Relaxed structures: P4mm BaTiO3(100) on P-43m Cu3TaTe4(110)

6 cells of BaTiO3(100) on 2 of Cu3TaTe4(110), with [011] along [001]; the film is strained by +4.3% and −1.8% in the plane and −0.1% along its normal. The learned potential PET-MAD placed the film on the substrate, for up to three pairs of terminations. DFT then relaxed up to 6 Å on each side of the interface, with the rest of the substrate held and the rest of the film rigid, and the same atoms of each slab alone.

The interface (30 Ba, 36 Cu, 90 O, 12 Ta, 48 Te and 30 Ti atoms), relaxed in r2SCAN+rVV10:
246
Lattice="5.9073 0 0 0 16.7084 0 0 0 60.48" pbc="T T F"
Te 4.506 0.056 7.616
Te 4.506 8.41 7.616
Cu 3.136 2.038 8.148
Cu 3.136 10.392 8.148
Te 1.46 6.197 9.748
Te 1.46 14.551 9.748
Cu 0.011 8.347 9.807
Ta 2.956 8.34 9.808
Cu 0.011 16.701 9.807
Ta 2.956 16.694 9.808
Te 1.381 2.213 9.89
Te 1.381 10.567 9.89
Te 4.481 4.18 11.831
Te 4.481 12.535 11.831
Cu 2.976 2.077 11.925
Cu 2.918 6.252 11.887
Cu 2.976 10.431 11.925
Cu 2.918 14.606 11.887
Te 4.487 8.332 11.979
Te 4.487 16.686 11.979
Te 1.424 2.014 13.993
Cu 0 4.177 13.993
Ta 2.954 4.177 13.993
Te 1.424 6.341 13.993
Te 1.424 10.368 13.993
Cu 0 12.531 13.993
Ta 2.954 12.531 13.993
Te 1.424 14.695 13.993
Te 4.484 0 16.007
Te 4.484 8.354 16.007
Cu 2.954 2.089 16.082
Cu 2.954 6.266 16.082
Cu 2.954 10.443 16.082
Cu 2.954 14.62 16.082
Te 4.484 4.177 16.157
Te 4.484 12.531 16.157
Cu 0 0 18.171
Ta 2.954 0 18.171
Te 1.424 2.163 18.171
Te 1.424 6.191 18.171
Cu 0 8.354 18.171
Ta 2.954 8.354 18.171
Te 1.424 10.518 18.171
Te 1.424 14.545 18.171
Te 4.484 4.177 20.184
Te 4.484 12.531 20.184
Te 4.484 0 20.334
Cu 2.954 2.089 20.259
Cu 2.954 6.266 20.259
Te 4.484 8.354 20.334
Cu 2.954 10.443 20.259
Cu 2.954 14.62 20.259
Te 1.424 2.014 22.348
Cu 0 4.177 22.348
Ta 2.954 4.177 22.348
Te 1.424 6.341 22.348
Te 1.424 10.368 22.348
Cu 0 12.531 22.348
Ta 2.954 12.531 22.348
Te 1.424 14.695 22.348
Te 4.484 0 24.361
Cu 2.954 2.089 24.436
Cu 2.954 6.266 24.436
Te 4.484 8.354 24.361
Cu 2.954 10.443 24.436
Cu 2.954 14.62 24.436
Te 4.484 4.177 24.511
Te 4.484 12.531 24.511
Cu 0 0 26.525
Ta 2.954 0 26.525
Te 1.424 2.163 26.525
Te 1.424 6.191 26.525
Cu 0 8.354 26.525
Ta 2.954 8.354 26.525
Te 1.424 10.518 26.525
Te 1.424 14.545 26.525
Te 4.471 4.248 28.409
Cu 3.013 10.467 28.538
Te 4.505 12.598 28.46
Cu 2.997 2.104 28.555
Te 4.485 -0.001 28.692
Cu 2.93 6.324 28.668
Te 4.502 8.367 28.684
Cu 2.912 14.641 28.701
Cu 0.079 4.24 30.494
Te 1.417 2.022 30.588
Ta 2.939 4.144 30.571
Te 1.469 10.31 30.589
Ta 2.99 12.419 30.635
Cu 0.098 12.485 30.563
Te 1.516 6.376 30.937
Te 1.559 14.649 31.011
Te 4.573 3.732 32.541
Te 4.592 11.94 32.634
Cu 2.879 5.664 32.984
Cu 3.057 13.929 32.999
O 3.169 14.523 34.822
O 2.976 6.01 34.891
O 0.021 0.518 35.103
O 2.998 0.524 35.133
O 0.013 6.103 35.116
O 5.859 8.825 35.11
O 2.914 8.891 35.078
O 0.123 14.383 35.121
O 0.032 3.224 35.25
O 2.914 3.305 35.248
Ti 4.172 4.601 35.2
Ti 1.137 7.495 35.177
Ti 4.067 10.25 35.194
O 2.858 11.61 35.214
Ti 1.179 12.949 35.243
Ti 4.275 15.964 35.196
Ti 1.243 1.893 35.273
O 5.867 11.668 35.312
Ba 1.306 4.704 37.032
Ba 4.231 7.459 36.969
Ba 4.256 13.064 36.991
Ba 1.359 15.796 36.996
O 4.363 15.814 37.05
O 1.433 1.844 37.116
Ba 4.282 1.905 37.086
O 4.355 4.724 37.091
O 1.421 7.453 37.056
Ba 1.279 10.221 37.053
O 4.316 10.214 37.092
O 1.481 13.082 37.11
O 5.864 11.682 39.041
O 2.936 0.472 39.077
O 5.879 0.521 39.066
Ti 1.201 1.889 39.099
O 2.919 3.321 39.065
O 5.88 3.253 39.056
Ti 4.142 4.7 39.084
O 2.909 6.051 39.069
O 5.865 6.099 39.069
Ti 1.186 7.466 39.085
O 5.858 8.816 39.06
O 2.895 8.876 39.075
Ti 4.122 10.245 39.065
O 2.906 11.613 39.072
Ti 1.191 13.035 39.077
O 5.872 14.411 39.06
O 2.934 14.463 39.074
Ti 4.164 15.812 39.102
O 1.41 1.891 41.032
Ba 4.25 1.9 41.037
Ba 1.297 4.685 41.037
O 4.363 4.676 41.032
O 1.41 7.461 41.032
Ba 4.25 7.47 41.037
O 4.363 10.245 41.032
Ba 1.297 10.254 41.037
O 1.41 13.03 41.032
Ba 4.25 13.039 41.037
Ba 1.297 15.824 41.037
O 4.363 15.815 41.032
O 2.906 0.456 43.02
O 5.864 0.524 43.02
Ti 1.196 1.906 43.027
O 5.86 3.24 43.02
O 2.911 3.309 43.02
Ti 4.15 4.691 43.027
O 2.906 6.025 43.02
O 5.864 6.094 43.02
Ti 1.196 7.475 43.027
O 5.86 8.81 43.02
O 2.911 8.879 43.02
Ti 4.15 10.26 43.027
O 2.906 11.595 43.02
O 5.864 11.663 43.02
Ti 1.196 13.045 43.027
O 2.911 14.448 43.02
O 5.86 14.379 43.02
Ti 4.15 15.829 43.027
O 1.41 1.891 45.003
Ba 4.25 1.9 45.007
Ba 1.297 4.685 45.007
O 4.363 4.676 45.003
O 1.41 7.461 45.003
Ba 4.25 7.47 45.007
O 4.363 10.245 45.003
Ba 1.297 10.254 45.007
O 1.41 13.03 45.003
Ba 4.25 13.039 45.007
Ba 1.297 15.824 45.007
O 4.363 15.815 45.003
O 2.906 0.456 46.99
O 5.864 0.524 46.99
Ti 1.196 1.906 46.998
O 5.86 3.24 46.99
O 2.911 3.309 46.99
Ti 4.15 4.691 46.998
O 2.906 6.025 46.99
O 5.864 6.094 46.99
Ti 1.196 7.475 46.998
O 5.86 8.81 46.99
O 2.911 8.879 46.99
Ti 4.15 10.26 46.998
O 2.906 11.595 46.99
O 5.864 11.663 46.99
Ti 1.196 13.045 46.998
O 2.911 14.448 46.99
O 5.86 14.379 46.99
Ti 4.15 15.829 46.998
Ba 4.244 1.898 48.944
Ba 1.29 4.683 48.944
Ba 4.244 7.468 48.944
Ba 1.29 10.252 48.944
Ba 4.244 13.037 48.944
Ba 1.29 15.822 48.944
O 1.415 1.894 48.95
O 4.369 4.679 48.95
O 1.415 7.464 48.95
O 4.369 10.248 48.95
O 1.415 13.033 48.95
O 4.369 15.818 48.95
O 2.885 0.48 50.963
O 5.837 0.527 50.964
Ti 1.218 1.897 50.979
O 2.883 3.312 50.964
O 5.838 3.264 50.963
Ti 4.172 4.682 50.979
O 2.885 6.049 50.963
O 5.837 6.096 50.964
Ti 1.218 7.467 50.979
O 5.838 8.834 50.963
O 2.883 8.881 50.964
Ti 4.172 10.252 50.979
O 2.885 11.619 50.963
O 5.837 11.666 50.964
Ti 1.218 13.036 50.979
O 5.838 14.403 50.963
O 2.883 14.45 50.964
Ti 4.172 15.821 50.979
Ba 4.214 1.897 52.813
Ba 1.26 4.681 52.813
Ba 4.214 7.466 52.813
Ba 1.26 10.251 52.813
Ba 4.214 13.036 52.813
Ba 1.26 15.82 52.813
O 1.427 1.895 52.858
O 4.381 4.68 52.858
O 1.427 7.464 52.858
O 4.381 10.249 52.858
O 1.427 13.034 52.858
O 4.381 15.819 52.858

The strained slab of P4mm BaTiO3(100) alone (30 Ba, 90 O and 30 Ti atoms), relaxed in r2SCAN+rVV10:
150
Lattice="5.9073 0 0 0 16.7084 0 0 0 32" pbc="T T F"
O 0.033 0.532 7.131
O 2.986 0.462 7.132
O 0.032 3.246 7.132
O 2.986 3.317 7.131
O 2.986 6.031 7.132
O 0.033 6.102 7.131
O 0.032 8.816 7.132
O 2.986 8.887 7.131
O 2.986 11.6 7.132
O 0.033 11.671 7.131
O 0.032 14.385 7.132
O 2.986 14.456 7.131
Ti 1.206 1.889 7.243
Ti 4.159 4.674 7.243
Ti 1.206 7.459 7.243
Ti 4.159 10.244 7.243
Ti 1.206 13.028 7.243
Ti 4.159 15.813 7.243
Ba 4.268 1.89 9.021
Ba 1.314 4.675 9.021
Ba 4.268 7.459 9.021
Ba 1.314 10.244 9.021
Ba 4.268 13.029 9.021
Ba 1.314 15.813 9.021
O 1.423 1.889 9.108
O 4.376 4.674 9.108
O 1.423 7.459 9.108
O 4.376 10.243 9.108
O 1.423 13.028 9.108
O 4.376 15.813 9.108
O 2.922 0.468 11.086
O 5.875 0.525 11.085
Ti 1.192 1.89 11.101
O 2.922 3.31 11.085
O 5.876 3.253 11.086
Ti 4.146 4.675 11.101
O 2.922 6.038 11.086
O 5.875 6.095 11.085
Ti 1.192 7.459 11.101
O 5.876 8.822 11.086
O 2.922 8.88 11.085
Ti 4.146 10.244 11.101
O 2.922 11.607 11.086
O 5.875 11.664 11.085
Ti 1.192 13.029 11.101
O 2.922 14.449 11.085
O 5.876 14.392 11.086
Ti 4.146 15.813 11.101
O 1.415 1.885 13.051
Ba 4.256 1.894 13.056
Ba 1.302 4.679 13.056
O 4.369 4.67 13.051
O 1.415 7.455 13.051
Ba 4.256 7.463 13.056
Ba 1.302 10.248 13.056
O 4.369 10.239 13.051
O 1.415 13.024 13.051
Ba 4.256 13.033 13.056
Ba 1.302 15.818 13.056
O 4.369 15.809 13.051
O 2.912 0.45 15.039
O 5.87 0.518 15.039
Ti 1.202 1.9 15.046
O 5.865 3.234 15.039
O 2.916 3.303 15.039
Ti 4.155 4.684 15.046
O 2.912 6.019 15.039
O 5.87 6.088 15.039
Ti 1.202 7.469 15.046
O 5.865 8.804 15.039
O 2.916 8.872 15.039
Ti 4.155 10.254 15.046
O 2.912 11.588 15.039
O 5.87 11.657 15.039
Ti 1.202 13.039 15.046
O 2.916 14.442 15.039
O 5.865 14.373 15.039
Ti 4.155 15.823 15.046
O 1.415 1.885 17.022
Ba 4.256 1.894 17.027
Ba 1.302 4.679 17.027
O 4.369 4.67 17.022
O 1.415 7.455 17.022
Ba 4.256 7.463 17.027
Ba 1.302 10.248 17.027
O 4.369 10.239 17.022
O 1.415 13.024 17.022
Ba 4.256 13.033 17.027
Ba 1.302 15.818 17.027
O 4.369 15.809 17.022
O 2.912 0.45 19.009
O 5.87 0.518 19.009
Ti 1.202 1.9 19.017
O 5.865 3.234 19.009
O 2.916 3.303 19.009
Ti 4.155 4.684 19.017
O 2.912 6.019 19.009
O 5.87 6.088 19.009
Ti 1.202 7.469 19.017
O 5.865 8.804 19.009
O 2.916 8.872 19.009
Ti 4.155 10.254 19.017
O 2.912 11.588 19.009
O 5.87 11.657 19.009
Ti 1.202 13.039 19.017
O 2.916 14.442 19.009
O 5.865 14.373 19.009
Ti 4.155 15.823 19.017
O 1.421 1.888 20.97
Ba 4.25 1.892 20.963
Ba 1.296 4.677 20.963
O 4.375 4.673 20.97
O 1.421 7.458 20.97
Ba 4.25 7.462 20.963
Ba 1.296 10.246 20.963
O 4.375 10.242 20.97
O 1.421 13.027 20.97
Ba 4.25 13.031 20.963
Ba 1.296 15.816 20.963
O 4.375 15.812 20.97
O 2.89 0.473 22.982
O 5.842 0.521 22.983
Ti 1.224 1.891 22.998
O 2.889 3.305 22.983
O 5.844 3.258 22.982
Ti 4.177 4.676 22.998
O 2.89 6.043 22.982
O 5.842 6.09 22.983
Ti 1.224 7.461 22.998
O 5.844 8.828 22.982
O 2.889 8.875 22.983
Ti 4.177 10.245 22.998
O 2.89 11.613 22.982
O 5.842 11.66 22.983
Ti 1.224 13.03 22.998
O 2.889 14.444 22.983
O 5.844 14.397 22.982
Ti 4.177 15.815 22.998
Ba 4.219 1.891 24.832
Ba 1.265 4.675 24.832
Ba 4.219 7.46 24.832
Ba 1.265 10.245 24.832
Ba 4.219 13.03 24.832
Ba 1.265 15.814 24.832
O 1.433 1.889 24.877
O 4.386 4.674 24.877
O 1.433 7.458 24.877
O 4.386 10.243 24.877
O 1.433 13.028 24.877
O 4.386 15.812 24.877

The interface (30 Ba, 36 Cu, 90 O, 12 Ta, 48 Te and 30 Ti atoms), relaxed in r2SCAN+rVV10:
246
Lattice="5.9073 0 0 0 16.7084 0 0 0 60.48" pbc="T T F"
Te 4.506 0.056 7.528
Te 4.506 8.41 7.528
Cu 3.136 2.038 8.06
Cu 3.136 10.392 8.06
Te 1.46 6.197 9.661
Cu 0.011 8.347 9.719
Ta 2.956 8.34 9.72
Te 1.46 14.551 9.661
Cu 0.011 16.701 9.719
Ta 2.956 16.694 9.72
Te 1.381 2.213 9.802
Te 1.381 10.567 9.802
Te 4.481 4.18 11.743
Te 4.481 12.535 11.743
Cu 2.976 2.077 11.838
Cu 2.918 6.252 11.799
Cu 2.976 10.431 11.838
Cu 2.918 14.606 11.799
Te 4.487 8.332 11.891
Te 4.487 16.686 11.891
Te 1.424 2.014 13.906
Cu 0 4.177 13.906
Ta 2.954 4.177 13.906
Te 1.424 6.341 13.906
Te 1.424 10.368 13.906
Cu 0 12.531 13.906
Ta 2.954 12.531 13.906
Te 1.424 14.695 13.906
Te 4.484 0 15.919
Te 4.484 8.354 15.919
Cu 2.954 2.089 15.994
Cu 2.954 6.266 15.994
Cu 2.954 10.443 15.994
Cu 2.954 14.62 15.994
Te 4.484 4.177 16.069
Te 4.484 12.531 16.069
Cu 0 0 18.083
Ta 2.954 0 18.083
Te 1.424 2.163 18.083
Te 1.424 6.191 18.083
Cu 0 8.354 18.083
Ta 2.954 8.354 18.083
Te 1.424 10.518 18.083
Te 1.424 14.545 18.083
Te 4.484 4.177 20.097
Te 4.484 12.531 20.097
Te 4.484 0 20.246
Cu 2.954 2.089 20.172
Cu 2.954 6.266 20.172
Te 4.484 8.354 20.246
Cu 2.954 10.443 20.172
Cu 2.954 14.62 20.172
Te 1.424 2.014 22.26
Cu 0 4.177 22.26
Ta 2.954 4.177 22.26
Te 1.424 6.341 22.26
Te 1.424 10.368 22.26
Cu 0 12.531 22.26
Ta 2.954 12.531 22.26
Te 1.424 14.695 22.26
Te 4.484 0 24.274
Cu 2.954 2.089 24.349
Cu 2.954 6.266 24.349
Te 4.484 8.354 24.274
Cu 2.954 10.443 24.349
Cu 2.954 14.62 24.349
Te 4.484 4.177 24.424
Te 4.484 12.531 24.424
Cu 0 0 26.437
Ta 2.954 0 26.437
Te 1.424 2.163 26.437
Te 1.424 6.191 26.437
Cu 0 8.354 26.437
Ta 2.954 8.354 26.437
Te 1.424 10.518 26.437
Te 1.424 14.545 26.437
Te 4.487 4.164 28.332
Cu 3.035 6.291 28.431
Te 4.483 12.611 28.385
Cu 2.995 10.478 28.455
Te 4.465 0.011 28.62
Cu 2.925 2.101 28.559
Te 4.51 8.398 28.586
Cu 2.891 14.65 28.646
Cu 0.064 4.266 30.429
Te 1.356 6.499 30.365
Ta 2.971 4.33 30.497
Te 1.417 10.318 30.487
Cu 0.07 12.517 30.499
Ta 2.97 12.421 30.561
Te 1.524 2.156 30.744
Te 1.55 14.625 31.019
Cu 3.085 6.551 32.116
Te 4.557 11.842 32.538
Te 4.614 4.671 32.567
Cu 2.741 13.587 33.132
O 2.567 13.796 34.985
O 2.629 8.116 35.231
Ba 2.5 16.541 35.24
O 2.622 2.574 35.304
Ba 5.446 2.567 35.291
Ba 2.425 5.337 35.321
O 5.636 5.389 35.322
Ba 5.421 8.133 35.253
Ba 2.458 10.886 35.257
O 5.675 10.896 35.305
Ba 5.56 13.777 35.269
O 5.619 16.532 35.28
Ti 2.428 8.133 37.14
O 4.104 9.577 37.142
Ti 5.386 10.929 37.12
O 4.109 12.342 37.084
O 1.221 12.388 37.119
O 1.222 15.093 37.133
O 4.113 15.118 37.111
Ti 5.401 16.531 37.134
O 1.141 1.202 37.189
O 4.11 1.159 37.173
Ti 2.424 2.584 37.155
O 1.135 3.941 37.197
O 4.089 3.999 37.174
Ti 5.365 5.368 37.169
O 4.092 6.749 37.168
O 1.147 6.792 37.191
O 1.16 9.514 37.177
Ti 2.499 13.735 37.2
O 2.637 13.726 39.11
O 2.642 2.581 39.184
Ba 5.465 2.587 39.179
Ba 2.508 5.369 39.184
O 5.584 5.377 39.177
O 2.64 8.163 39.167
Ba 5.466 8.158 39.167
Ba 2.513 10.917 39.156
O 5.589 10.967 39.16
Ba 5.479 13.726 39.153
Ba 2.518 16.532 39.167
O 5.588 16.486 39.168
O 1.172 1.244 41.121
O 4.13 1.175 41.121
Ti 2.416 2.579 41.129
O 1.176 3.96 41.121
O 4.126 4.029 41.121
Ti 5.369 5.364 41.129
O 4.13 6.745 41.121
O 1.172 6.814 41.121
Ti 2.416 8.148 41.129
O 1.176 9.53 41.121
O 4.126 9.598 41.121
Ti 5.369 10.933 41.129
O 4.13 12.314 41.121
O 1.172 12.383 41.121
Ti 2.416 13.718 41.129
O 1.176 15.099 41.121
O 4.126 15.168 41.121
Ti 5.369 16.503 41.129
O 2.629 2.593 43.104
Ba 5.47 2.584 43.109
Ba 2.516 5.369 43.109
O 5.583 5.378 43.104
O 2.629 8.163 43.104
Ba 5.47 8.154 43.109
Ba 2.516 10.939 43.109
O 5.583 10.948 43.104
O 2.629 13.732 43.104
Ba 5.47 13.723 43.109
Ba 2.516 16.508 43.109
O 5.583 16.517 43.104
O 1.172 1.244 45.092
O 4.13 1.175 45.092
Ti 2.416 2.579 45.099
O 1.176 3.96 45.092
O 4.126 4.029 45.092
Ti 5.369 5.364 45.099
O 4.13 6.745 45.092
O 1.172 6.814 45.092
Ti 2.416 8.148 45.099
O 1.176 9.53 45.092
O 4.126 9.598 45.092
Ti 5.369 10.933 45.099
O 4.13 12.314 45.092
O 1.172 12.383 45.092
Ti 2.416 13.718 45.099
O 1.176 15.099 45.092
O 4.126 15.168 45.092
Ti 5.369 16.503 45.099
O 2.629 2.593 47.075
Ba 5.47 2.584 47.08
Ba 2.516 5.369 47.08
O 5.583 5.378 47.075
O 2.629 8.163 47.075
Ba 5.47 8.154 47.08
Ba 2.516 10.939 47.08
O 5.583 10.948 47.075
O 2.629 13.732 47.075
Ba 5.47 13.723 47.08
Ba 2.516 16.508 47.08
O 5.583 16.517 47.075
O 1.184 1.227 49.044
O 4.136 1.167 49.045
Ti 2.405 2.587 49.032
O 1.182 3.951 49.045
O 4.138 4.012 49.044
Ti 5.359 5.371 49.032
O 4.136 6.736 49.045
O 1.184 6.796 49.044
Ti 2.405 8.156 49.032
O 1.182 9.521 49.045
O 4.138 9.581 49.044
Ti 5.359 10.941 49.032
O 4.136 12.306 49.045
O 1.184 12.366 49.044
Ti 2.405 13.726 49.032
O 1.182 15.09 49.045
O 4.138 15.151 49.044
Ti 5.359 16.51 49.032
O 2.631 2.589 51.018
O 5.584 5.374 51.018
O 2.631 8.159 51.018
O 5.584 10.943 51.018
O 2.631 13.728 51.018
O 5.584 16.513 51.018
Ba 5.474 2.589 51.109
Ba 2.521 5.373 51.109
Ba 5.474 8.158 51.109
Ba 2.521 10.943 51.109
Ba 5.474 13.727 51.109
Ba 2.521 16.512 51.109
Ti 2.413 2.588 52.891
Ti 5.366 5.373 52.891
Ti 2.413 8.158 52.891
Ti 5.366 10.942 52.891
Ti 2.413 13.727 52.891
Ti 5.366 16.512 52.891
O 1.241 1.232 53.008
O 4.196 1.159 53.008
O 1.242 3.944 53.008
O 4.194 4.017 53.008
O 4.196 6.729 53.008
O 1.241 6.801 53.008
O 1.242 9.514 53.008
O 4.194 9.586 53.008
O 4.196 12.298 53.008
O 1.241 12.371 53.008
O 1.242 15.083 53.008
O 4.194 15.156 53.008

The strained slab of P4mm BaTiO3(100) alone (30 Ba, 90 O and 30 Ti atoms), relaxed in r2SCAN+rVV10:
150
Lattice="5.9073 0 0 0 16.7084 0 0 0 32" pbc="T T F"
O 2.642 2.637 7.122
O 5.596 5.422 7.122
O 2.642 8.206 7.122
O 5.596 10.991 7.122
O 2.642 13.776 7.122
O 5.596 16.561 7.122
Ba 5.437 2.636 7.172
Ba 2.484 5.421 7.172
Ba 5.437 8.206 7.172
Ba 2.484 10.991 7.172
Ba 5.437 13.775 7.172
Ba 2.484 16.56 7.172
O 4.103 1.222 9.021
O 1.15 1.267 9.022
Ti 2.436 2.636 9.006
O 1.15 4.006 9.021
O 4.104 4.052 9.022
Ti 5.39 5.421 9.006
O 1.15 6.837 9.022
O 4.103 6.791 9.021
Ti 2.436 8.205 9.006
O 1.15 9.576 9.021
O 4.104 9.622 9.022
Ti 5.39 10.99 9.006
O 1.15 12.406 9.022
O 4.103 12.361 9.021
Ti 2.436 13.775 9.006
O 1.15 15.145 9.021
O 4.104 15.191 9.022
Ti 5.39 16.56 9.006
O 2.63 2.638 11.028
Ba 5.463 2.635 11.042
Ba 2.509 5.42 11.042
O 5.583 5.423 11.028
O 2.63 8.207 11.028
Ba 5.463 8.205 11.042
Ba 2.509 10.989 11.042
O 5.583 10.992 11.028
O 2.63 13.777 11.028
Ba 5.463 13.774 11.042
Ba 2.509 16.559 11.042
O 5.583 16.562 11.028
O 4.125 1.224 12.988
O 1.167 1.292 12.988
Ti 2.41 2.627 12.995
O 1.171 4.008 12.988
O 4.12 4.077 12.988
Ti 5.364 5.412 12.995
O 4.125 6.793 12.988
O 1.167 6.862 12.988
Ti 2.41 8.196 12.995
O 1.171 9.578 12.988
O 4.12 9.646 12.988
Ti 5.364 10.981 12.995
O 1.167 12.431 12.988
O 4.125 12.362 12.988
Ti 2.41 13.766 12.995
O 1.171 15.147 12.988
O 4.12 15.216 12.988
Ti 5.364 16.55 12.995
O 2.624 2.641 14.971
Ba 5.464 2.632 14.976
Ba 2.511 5.417 14.976
O 5.577 5.426 14.971
O 2.624 8.211 14.971
Ba 5.464 8.202 14.976
Ba 2.511 10.987 14.976
O 5.577 10.996 14.971
O 2.624 13.78 14.971
Ba 5.464 13.771 14.976
Ba 2.511 16.556 14.976
O 5.577 16.565 14.971
O 4.125 1.224 16.958
O 1.167 1.292 16.958
Ti 2.41 2.627 16.966
O 1.171 4.008 16.958
O 4.12 4.077 16.958
Ti 5.364 5.412 16.966
O 4.125 6.793 16.958
O 1.167 6.862 16.958
Ti 2.41 8.196 16.966
O 1.171 9.578 16.958
O 4.12 9.646 16.958
Ti 5.364 10.981 16.966
O 1.167 12.431 16.958
O 4.125 12.362 16.958
Ti 2.41 13.766 16.966
O 1.171 15.147 16.958
O 4.12 15.216 16.958
Ti 5.364 16.55 16.966
O 2.624 2.641 18.941
Ba 5.464 2.632 18.946
Ba 2.511 5.417 18.946
O 5.577 5.426 18.941
O 2.624 8.211 18.941
Ba 5.464 8.202 18.946
Ba 2.511 10.987 18.946
O 5.577 10.996 18.941
O 2.624 13.78 18.941
Ba 5.464 13.771 18.946
Ba 2.511 16.556 18.946
O 5.577 16.565 18.941
O 4.131 1.215 20.911
O 1.179 1.275 20.911
Ti 2.4 2.635 20.899
O 1.177 3.999 20.911
O 4.133 4.06 20.911
Ti 5.354 5.419 20.899
O 1.179 6.845 20.911
O 4.131 6.784 20.911
Ti 2.4 8.204 20.899
O 1.177 9.569 20.911
O 4.133 9.629 20.911
Ti 5.354 10.989 20.899
O 1.179 12.414 20.911
O 4.131 12.354 20.911
Ti 2.4 13.774 20.899
O 1.177 15.138 20.911
O 4.133 15.199 20.911
Ti 5.354 16.558 20.899
O 2.625 2.637 22.884
O 5.579 5.422 22.884
O 2.625 8.207 22.884
O 5.579 10.991 22.884
O 2.625 13.776 22.884
O 5.579 16.561 22.884
Ba 5.469 2.637 22.975
Ba 2.515 5.421 22.975
Ba 5.469 8.206 22.975
Ba 2.515 10.991 22.975
Ba 5.469 13.775 22.975
Ba 2.515 16.56 22.975
Ti 2.407 2.636 24.757
Ti 5.361 5.421 24.757
Ti 2.407 8.206 24.757
Ti 5.361 10.99 24.757
Ti 2.407 13.775 24.757
Ti 5.361 16.56 24.757
O 4.191 1.207 24.874
O 1.236 1.28 24.874
O 1.237 3.992 24.874
O 4.189 4.065 24.874
O 1.236 6.849 24.874
O 4.191 6.777 24.874
O 1.237 9.562 24.874
O 4.189 9.634 24.874
O 4.191 12.346 24.874
O 1.236 12.419 24.874
O 1.237 15.131 24.874
O 4.189 15.204 24.874
